Relaxed surfaces of MgNiN (P42/mmc)

Miller indices refer to the conventional cell with roughly a = 3.6 Å, c = 5.3 Å. A slab's termination, or an adsorbate's site, needn't be the most stable one. Unless it was free, the lattice is the bulk crystal's, which may come from another functional.

A (001) slab (8 Mg, 8 N and 8 Ni atoms, net moment 5.9 μB), relaxed in r2SCAN:
24
Lattice="3.4947 0 0 0 6.9895 0 0 0 26.013" pbc="T T F"
N 0 1.747 7.338
Ni 1.747 1.747 7.423
Mg 0 0.107 8.691
Mg 0 3.388 8.691
Ni 1.747 5.242 9.848
Ni 1.747 1.747 10.128
N 1.747 3.519 10.106
N 1.747 6.965 10.106
Mg 0 3.531 11.565
Mg 0 6.954 11.565
Ni 1.747 1.747 12.872
N 0 1.747 13.021
N 0 5.242 12.992
Ni 1.747 5.242 13.141
Mg 0 0.036 14.448
Mg 0 3.459 14.448
N 1.747 0.025 15.907
N 1.747 3.47 15.907
Ni 1.747 5.242 15.885
Ni 1.747 1.747 16.165
Mg 0 3.601 17.322
Mg 0 6.883 17.322
Ni 1.747 5.242 18.59
N 0 5.242 18.675

A (001) slab (4 Mg, 4 N and 4 Ni atoms, net moment 2.9 μB), relaxed in r2SCAN with the first 6 atoms held:
12
Lattice="3.4947 0 0 0 3.4947 0 0 0 24.5514" pbc="T T F"
N 1.747 0 10.083
Ni 1.747 1.747 10.083
Mg 0 0 11.545
N 0 1.747 13.006
Ni 1.747 1.747 13.006
Mg 0 0 14.468
N 0 1.747 7.316
Ni 1.747 1.747 7.382
Mg 0 0 8.537
N 1.747 0 15.991
Ni 1.747 1.747 16.189
Mg 0 0 17.278
